Relaxed crystal structures

Ga3SbTe3 (Cm), relaxed in r2SCAN+rVV10:
{"group": "Cm", "cell": {"a": 14.044, "b": 4.201, "c": 7.336, "beta": 99.3}, "sites": [["Ga", "2a", 0, 0, 0], ["Ga", "2a", 0.2311, 0, 0.7627], ["Ga", "2a", 0.4946, 0, 0.5044], ["Sb", "2a", 0.4238, 0, 0.8154], ["Te", "2a", 0.184, 0, 0.0835], ["Te", "2a", 0.6837, 0, 0.5364], ["Te", "2a", 0.9191, 0, 0.3071]]}

Al3AsTe3 (Cm), relaxed in r2SCAN+rVV10:
{"group": "Cm", "cell": {"a": 13.713, "b": 4.106, "c": 7.215, "beta": 99.01}, "sites": [["Al", "2a", 0, 0, 0], ["Al", "2a", 0.2459, 0, 0.7813], ["Al", "2a", 0.4973, 0, 0.5325], ["As", "2a", 0.4299, 0, 0.8302], ["Te", "2a", 0.1868, 0, 0.0965], ["Te", "2a", 0.6904, 0, 0.5541], ["Te", "2a", 0.9228, 0, 0.3242]]}

BiIn3Te3 (Cm), relaxed in r2SCAN+rVV10:
{"group": "Cm", "cell": {"a": 15.022, "b": 4.485, "c": 7.817, "beta": 99.83}, "sites": [["In", "2a", 0, 0, 0], ["In", "2a", 0.2206, 0, 0.7542], ["In", "2a", 0.4872, 0, 0.4888], ["Bi", "2a", 0.4175, 0, 0.8068], ["Te", "2a", 0.1843, 0, 0.0853], ["Te", "2a", 0.6774, 0, 0.5231], ["Te", "2a", 0.9099, 0, 0.2932]]}
